Relaxed crystal structures

EuCo9Si2 (I41/amd), relaxed in r2SCAN:
{"group": "I4_1/amd", "origin": 2, "cell": {"a": 9.569, "c": 6.486}, "sites": [["Eu", "4a", 0, 0.75, 0.125], ["Co", "4b", 0, 0.25, 0.375], ["Co", "32i", 0.1227, 0.0421, 0.1921], ["Si", "8d", 0, 0, 0.5]]}

MnCo3Si4 (R3), relaxed in r2SCAN:
{"group": "R3", "cell": {"a": 6.261, "c": 7.632}, "sites": [["Mn", "3a", 0, 0, 0], ["Co", "9b", 0.0193, 0.7644, 0.4811], ["Si", "3a", 0, 0, 0.7048], ["Si", "9b", 0.1087, 0.3958, 0.9099]]}

Mn2Co3Si (P63/mmc), relaxed in PBEsol:
{"group": "P6_3/mmc", "cell": {"a": 4.656, "c": 7.055}, "sites": [["Mn", "4f", "1/3", "2/3", 0.073], ["Co", "6h", 0.826, 0.652, 0.25], ["Si", "2a", 0, 0, 0]]}
